Relaxed structures: LaRu on amorphous HfO2

The learned potential PET-MAD made the oxide and the electrode by melting and quenching. DFT then relaxed the atoms toward forces of 0.1 eV/Å.

A periodic stack of oxide and electrode (Hf42La24O84Ru24), relaxed in r2SCAN:
174
Lattice="10.5 0 0 0 10.5 0 0 0 25.9433" pbc="T T T"
Hf 8.111 5.152 0.035
O 9.631 10.308 0.104
O 1.486 5.624 0.19
Hf 2.925 1.425 0.27
Hf 6.098 2.652 0.458
O 8.053 3.22 0.786
O 1.28 8.166 0.801
Hf 5.472 9.965 0.755
O 4.199 8.344 0.88
Hf 5.649 6.674 0.974
O 6.987 8.579 1.14
O 9.7 5.285 1.216
O 3.798 5.869 1.164
O 4.747 1.278 1.544
Hf 10.444 3.375 1.518
O 2.096 0.061 1.653
O 2.092 2.619 1.751
Hf 0.093 9.697 1.795
O 7.209 5.755 1.85
Hf 0.619 6.563 2.05
O 9.543 7.916 2.005
O 10.334 1.424 2.135
Hf 3.425 4.205 2.207
O 5.48 3.675 2.269
O 1.189 4.594 2.669
O 5.613 9.874 2.863
O 8.528 10.16 2.858
O 5.482 7.27 3.03
O 2.095 7.584 3.232
Hf 7.746 8.311 3.17
Hf 3.861 8.623 3.173
Hf 1.88 1.256 3.397
O 9.131 3.599 3.353
Hf 7.132 4.302 3.364
Hf 5.28 1.237 3.646
O 7.129 2.063 3.614
Hf 9.081 1.366 3.8
O 0.544 10.17 3.846
O 3.606 2.57 3.88
O 3.508 5.246 3.907
O 3.411 0 4.098
O 7.566 6.133 4.278
O 0.546 2.272 4.522
O 9.354 8.155 4.52
Hf 0.181 4.336 4.659
O 5.802 4.372 4.962
Hf 2.31 6.638 5.114
O 3.978 7.995 5.051
O 6.863 8.426 5.132
Hf 5.644 6.636 5.229
O 5.654 0.552 5.522
O 8.919 0.422 5.586
Hf 3.828 3.918 5.574
Hf 10.481 9.386 5.726
O 1.843 4.604 5.813
Hf 8.642 6.858 5.947
O 9.436 4.953 6.045
O 0.897 7.553 6.243
Hf 3.638 0.221 6.344
O 4.037 5.843 6.382
Hf 7.243 10.057 6.499
O 1.706 10.191 6.515
O 3.527 2.181 6.618
O 6.853 6.375 6.876
O 8.875 8.696 7.041
La 7.597 3.795 7.865
La 0.674 5.548 8.044
O 7.287 0.427 8.236
La 2.102 2.391 8.828
La 4.787 5.83 8.833
La 1.81 9.028 9.104
La 8.161 7.447 9.296
La 5.322 10.273 9.638
Ru 7.293 4.264 10.121
Ru 9.862 4.272 10.234
Ru 2.305 4.373 10.203
La 8.606 1.004 10.309
Ru 0.401 6.668 10.326
Ru 3.212 6.977 10.536
Ru 5.021 2.966 10.587
Ru 5.404 8.032 11.143
Ru 0.716 0.105 11.191
Ru 0.57 2.546 11.57
Ru 10.146 8.454 11.71
Ru 7.715 8.872 11.653
La 3.398 1.997 12.042
Ru 8.804 3.262 12.361
Ru 6.444 2.998 12.596
La 1.186 5.383 12.749
La 4.787 5.526 12.751
La 8.176 6.118 12.771
La 2.701 8.926 12.813
La 6.252 0.001 13.515
La 9.753 0.187 13.725
Ru 6.119 7.837 13.932
Ru 0.475 7.586 14.021
Ru 4.97 2.714 14.544
La 1.489 2.37 14.646
Ru 3.234 4.437 15.035
Ru 3.912 0.38 15.12
Ru 4.114 8.293 15.211
La 7.797 3.473 15.468
Ru 2.264 6.767 15.521
Ru 7.203 6.226 16.022
La 8.993 8.12 15.979
Ru 6.725 0.872 16.079
Ru 9.338 0.481 16.3
La 1.773 9.662 16.787
La 4.747 5.847 16.94
Ru 0.131 2.472 16.974
La 4.029 2.094 17.233
La 0.712 4.811 17.183
La 5.85 9.06 17.318
La 8.009 1.465 18.491
Hf 7.723 5.806 18.668
O 2.528 0.669 18.937
O 9.841 6.015 18.856
O 7.497 3.747 19.002
O 7.208 7.739 19.312
Hf 0.95 1.999 19.408
O 5.654 5.431 19.353
O 4.846 2.201 19.713
O 5.182 9.733 19.695
O 1.275 3.976 19.85
Hf 5.898 3.758 20.342
Hf 3.866 0.529 20.446
O 9.757 1.598 20.356
Hf 0.242 5.729 20.612
Hf 6.644 8.817 20.825
O 8.6 9.7 20.933
O 2.446 5.883 21.091
O 8.822 5.47 21.175
O 2.222 1.869 21.306
O 2.612 9.43 21.369
O 7.36 2.891 21.564
O 0.483 7.555 21.56
Hf 2.464 3.852 21.686
Hf 8.454 1.11 21.812
O 6.524 0.273 21.853
O 4.5 3.998 21.979
O 4.905 7.773 21.991
Hf 2.765 7.547 22.153
O 0.479 4.444 22.341
O 7.631 7.845 22.402
Hf 9.591 8.67 22.429
O 4.146 0.725 22.584
Hf 8.433 4.285 22.634
O 0.201 10.439 22.888
Hf 2.352 10.49 23.116
O 9.249 2.419 23.238
O 6.622 5.147 23.161
Hf 6.112 7.115 23.506
Hf 5.836 0.537 23.748
O 2.646 3.861 23.75
O 8.296 0.044 23.754
O 1.853 6.48 23.775
O 2.707 8.745 23.959
Hf 4.72 4.216 24.093
O 5.903 2.52 24.259
O 9.299 5.052 24.341
O 9.52 8.116 24.323
Hf 0.883 4.779 24.359
Hf 10.077 1.14 24.541
O 4.463 6.35 24.546
O 6.127 9.082 24.511
O 1.617 1.017 24.737
O 4.219 0.288 25.164
O 7.224 6.926 25.312
Hf 8.123 9.04 25.297
O 0.215 2.994 25.508
Hf 2.659 7.228 25.557
O 6.066 4.659 25.751
O 6.82 0.704 25.87
O 3.979 3.192 25.925

A periodic stack of oxide and electrode (Hf42La24O84Ru24), relaxed in r2SCAN:
174
Lattice="10.5 0 0 0 10.5 0 0 0 25.9591" pbc="T T T"
O 2.924 4.249 0.022
O 7.821 1.791 0.052
O 4.609 9.338 0.093
Hf 0.683 3.804 0.245
O 6.755 5.662 0.323
O 9.41 7.206 0.283
O 7.21 9.122 0.445
Hf 1.145 0.044 0.474
O 9.569 10.104 0.471
Hf 4.661 5.54 0.671
Hf 7.632 3.849 0.863
Hf 0.955 6.99 0.864
O 3.134 7.09 0.854
Hf 7.53 7.339 1.148
O 5.36 1.206 1.234
Hf 3.723 2.583 1.162
O 9.642 3.322 1.751
O 0.781 5.253 1.837
Hf 9.095 1.216 1.893
O 1.805 2.827 1.881
O 2.446 9.767 1.927
Hf 4.11 8.667 1.976
O 5.55 7.087 2.069
O 4.378 4.355 2.265
O 0.42 0.456 2.377
O 7.355 2.547 2.475
O 0.388 7.9 2.625
O 7.469 5.102 2.673
O 7.81 0.097 3.075
O 8.116 7.638 3.129
Hf 5.955 1.228 3.225
O 4.022 2.048 3.223
O 5.056 9.863 3.231
Hf 0.683 3.58 3.396
Hf 1.275 9.507 3.637
O 9.543 2.199 3.829
O 3.27 8.062 3.831
Hf 6.449 6.455 4.017
Hf 9.843 6.897 4.13
Hf 8.043 3.705 4.183
Hf 4.056 3.842 4.237
O 2.254 4.805 4.341
O 9.851 4.899 4.289
O 6.066 3.003 4.608
O 10.057 10.034 4.631
O 4.688 5.741 4.792
Hf 7.917 9.48 4.84
O 2.556 10.302 5.01
O 1.193 2.378 5.077
O 1.006 7.6 5.103
O 6.246 8.185 5.08
O 6.258 0.357 5.19
Hf 4.503 9.472 5.227
O 7.424 5.373 5.328
Hf 2.787 6.663 5.265
O 8.9 7.797 5.592
Hf 9.869 1.322 5.712
O 8.476 2.783 6.008
O 3.897 2.925 6.103
Hf 2.497 1.434 6.323
O 3.888 7.952 6.438
Hf 5.734 2.027 6.496
O 8.501 10.441 6.559
O 4.311 0.403 6.765
O 0.715 0.669 7.102
La 10.262 8.669 7.404
La 8.94 4.504 7.622
La 5.85 6.506 7.599
Ru 6.558 3.06 8.69
La 3.727 9.347 8.799
La 7.652 0.192 9.073
La 4.149 3.405 9.381
La 0.862 1.492 9.495
Ru 8.688 7.846 9.497
Ru 6.029 7.86 9.711
Ru 8.715 3.184 10.002
La 0.96 6.223 10.149
Ru 4.116 6.314 10.337
Ru 9.928 9.682 10.642
Ru 1.994 9.477 10.69
La 7.676 5.59 11.088
Ru 5.41 9.914 11.226
Ru 2.279 3.696 11.319
Ru 3.56 1.092 11.502
Ru 10.452 3.669 11.752
Ru 9.326 1.316 11.98
La 6.598 2.159 11.998
Ru 4.737 4.829 12.075
La 3.744 7.998 12.448
La 7.375 8.957 12.587
Ru 4.13 2.828 13.132
La 0.118 8.329 13.074
La 1.438 1.014 13.17
Ru 9.772 5.487 13.277
La 2.232 5.024 13.961
Ru 8.518 0.853 14.223
La 4.731 0.072 14.749
La 5.89 5.24 14.678
Ru 8.276 6.718 14.761
La 9.288 3.409 14.858
Ru 6.014 2.116 15.136
Ru 2.028 8.632 15.202
Ru 8.92 9.35 15.431
Ru 3.047 2.732 15.549
Ru 4.333 7.604 15.601
Ru 6.737 8.22 15.973
La 0.471 7.092 16.405
La 0.797 0.423 16.697
La 7.322 0.699 17.315
La 3.953 3.458 17.522
Ru 8.942 9.088 17.886
La 7.874 6.402 18.145
La 4.079 7.788 18.056
O 1.645 7.34 18.747
O 1.549 0.152 18.924
O 4.124 1.78 19.441
O 3.398 5.201 19.451
Hf 0.575 8.941 19.578
O 9.062 7.933 19.693
O 7.564 1.167 19.929
O 10.078 5.372 19.886
Hf 1.465 5.782 20.109
O 6.253 3.614 20.249
O 1.39 2.916 20.281
Hf 2.42 1.199 20.402
Hf 5.143 5.389 20.37
Hf 8.123 9.743 20.459
Hf 5.732 1.605 20.692
O 5.904 9.993 20.745
O 4.814 7.388 20.884
O 7.389 5.791 21.011
O 2.399 9.465 21.043
O 0.777 7.409 21.202
O 10.123 9.771 21.252
Hf 9.224 6.821 21.461
Hf 4.368 9.17 21.733
Hf 7.794 3.897 21.796
O 4.08 0.914 21.867
O 7.664 8.262 21.858
O 1.816 4.975 21.996
Hf 0.609 3.288 22.123
O 1.574 1.458 22.364
O 9.626 4.942 22.438
O 5.179 5.145 22.406
O 6.492 2.466 22.483
O 9.224 2.443 22.604
Hf 1.044 8.937 22.712
Hf 6.564 6.834 22.832
O 3.583 3.382 23.445
O 2.295 7.269 23.392
O 5.137 8.424 23.435
O 9.968 7.716 23.451
O 7.284 4.74 23.611
O 2.865 9.778 23.595
Hf 3.105 1.375 23.717
Hf 5.497 3.558 23.851
Hf 2.47 5.181 23.905
O 10.407 10.302 23.998
O 1.113 3.469 24.099
O 7.766 10.498 24.194
Hf 9.081 5.902 24.282
O 5.083 1.419 24.386
Hf 9.22 1.446 24.387
O 7.574 7.345 24.577
O 4.271 6.122 24.696
Hf 3.515 8.134 24.748
Hf 8.931 8.955 24.862
O 0.832 5.747 25.14
O 9.125 4.178 25.453
Hf 6.157 0.247 25.608
O 1.458 8.681 25.635
O 2.688 1.285 25.75
O 0.053 1.81 25.891
O 5.51 3.623 25.943

A periodic stack of oxide and electrode (Hf42La24O84Ru24), relaxed in r2SCAN:
174
Lattice="10.5 0 0 0 10.5 0 0 0 25.0591" pbc="T T T"
Hf 5.487 1.853 0.005
Hf 8.368 9.29 0.003
Hf 5.362 6.714 0.286
O 9.792 7.917 0.381
O 1.733 0.217 0.649
O 4.32 0.372 0.911
O 1.303 5.184 0.91
O 6.765 8.585 0.989
O 4.654 3.312 1.101
O 6.932 5.677 1.131
O 1.783 7.87 1.113
O 9.242 4.702 1.344
O 6.836 0.985 1.385
O 4.25 8.411 1.379
O 10.1 2.093 1.537
O 2.235 2.869 1.529
O 3.842 5.897 1.597
O 9.351 10.024 1.8
Hf 0.441 3.869 2.18
Hf 5.712 9.794 2.234
Hf 0.028 8.425 2.39
Hf 2.688 0.954 2.509
Hf 8.493 1.216 2.589
Hf 4.004 4.122 2.842
Hf 3.149 7.385 2.8
Hf 7.885 5.24 2.888
O 8.983 7.1 3.006
O 1.681 9.649 3.114
O 8.035 3.135 3.37
O 5.793 4.822 3.462
O 4.232 10.499 3.515
O 1.921 4.153 3.618
O 1.253 7.044 3.56
O 5.025 8.117 3.715
O 7.204 10.311 3.664
O 3.801 2.469 3.874
O 9.88 4.771 3.918
O 1.43 1.521 3.955
O 3.547 5.942 4.269
O 9.899 9.048 4.388
O 9.421 1.152 4.492
O 7.464 6.065 4.852
Hf 1.336 5.524 4.952
Hf 9.078 7.305 5.078
Hf 0.872 10.371 5.081
Hf 9.12 3.134 5.185
Hf 5.455 5.899 5.202
Hf 4.553 9.408 5.242
Hf 2.352 2.703 5.445
Hf 7.977 10.418 5.57
O 0.433 3.612 5.803
O 2.639 9.433 5.783
O 7.72 1.889 6.236
O 0.106 6.63 6.217
O 7.974 8.483 6.248
O 4.88 7.608 6.285
O 5.924 10.48 6.28
O 2.533 4.713 6.402
O 1.318 1.269 6.467
O 5.583 4.365 6.455
O 3.825 2.053 6.643
Hf 5.779 2.308 6.959
La 2.624 7.584 7.638
La 0.373 4.66 8.15
La 6.316 8.384 8.211
La 2.597 0.736 8.436
La 3.883 4.658 8.541
La 9.033 1.547 8.661
La 9.972 8.463 8.654
La 7.404 4.915 9.108
Ru 5.473 2.55 9.517
Ru 2.42 8.199 9.966
Ru 1.309 5.886 10.081
Ru 5.117 7.645 10.111
Ru 1.02 0.392 10.184
Ru 2.582 3.124 10.252
Ru 10.456 3.082 10.518
La 5.702 0.2 10.552
Ru 9.13 5.628 10.591
Ru 8.713 10.107 10.552
Ru 7.718 7.875 10.836
Ru 9.975 1.265 12.11
La 3.692 5.012 12.121
La 7.339 2.922 12.238
La 0.224 8.24 12.208
La 2.66 1.366 12.392
La 7.258 6.608 12.912
La 0.214 4.412 13.01
La 3.757 8.531 12.991
La 7.703 10.089 13.414
Ru 5.468 0.625 13.784
Ru 0.467 1.219 14.301
Ru 4.687 2.774 14.619
Ru 9.013 2.683 14.669
Ru 6.198 4.608 14.703
Ru 2.093 5.904 14.656
Ru 1.219 9.21 14.651
Ru 2.321 2.916 14.778
Ru 10.089 6.674 14.814
Ru 4.473 6.324 14.941
Ru 5.328 8.836 15.123
Ru 8.46 4.923 15.479
La 9.665 9.256 16.068
La 3.224 0.385 16.182
La 7.013 1.966 16.609
La 6.733 7.457 16.773
La 0.248 3.722 16.93
La 2.166 7.295 16.852
La 4.387 4.546 17.269
Ru 9.362 6.336 17.436
O 0.169 7.987 18.111
O 2.685 9.216 18.283
O 4.264 1.098 18.609
O 8.816 3.134 18.603
O 6.109 3.395 18.604
O 6.083 5.973 18.576
O 2.269 3.819 18.658
Hf 0.766 9.829 18.879
O 7.147 0.926 19.029
O 5.821 8.632 18.978
O 9.2 10.052 18.986
Hf 7.854 4.902 19.067
O 3.465 6.142 19.152
Hf 2.41 1.937 19.25
O 0.505 1.356 19.377
Hf 4.201 9.708 19.476
Hf 9.063 1.557 19.794
Hf 10.223 6.949 19.89
Hf 5.671 2.03 19.98
Hf 7.477 9.52 20.083
Hf 5.149 6.743 20.199
Hf 2.661 4.779 20.483
O 0.842 8.7 20.578
O 2.656 0.371 20.668
O 3.838 2.763 20.69
O 9.1 5.413 20.814
O 8.751 8.015 20.765
O 5.55 0.045 20.913
O 1.045 5.793 20.934
O 6.633 5.532 21.042
O 3.756 8.427 21.029
O 8.181 0.43 21.391
O 9.371 2.708 21.427
O 1.523 3.221 21.444
O 6.341 8.052 21.406
O 4.241 5.376 21.55
O 6.493 2.762 21.676
Hf 2.099 9.296 21.974
Hf 10.357 4.357 22.227
Hf 7.906 6.746 22.172
Hf 2.766 1.815 22.416
Hf 5.71 4.427 22.703
Hf 5.643 9.457 22.761
O 1.173 0.461 22.886
Hf 8.076 1.979 22.874
O 3.661 10.356 23.191
O 7.65 8.532 23.393
O 4.294 2.784 23.491
O 1.6 5.175 23.499
O 9.569 6.034 23.523
O 1.829 8.184 23.634
O 6.418 0.591 23.67
O 6.706 6.014 23.742
O 1.831 2.609 24.026
O 9.668 3.176 23.958
O 4.725 8.195 24.028
O 9.093 0.555 24.197
O 4.424 5.275 24.245
O 6.924 3.19 24.356
Hf 0.805 6.693 24.624
Hf 0.367 1.389 24.703
Hf 8.207 4.757 24.663
Hf 2.844 4.135 24.888
Hf 3.069 9.287 25.019
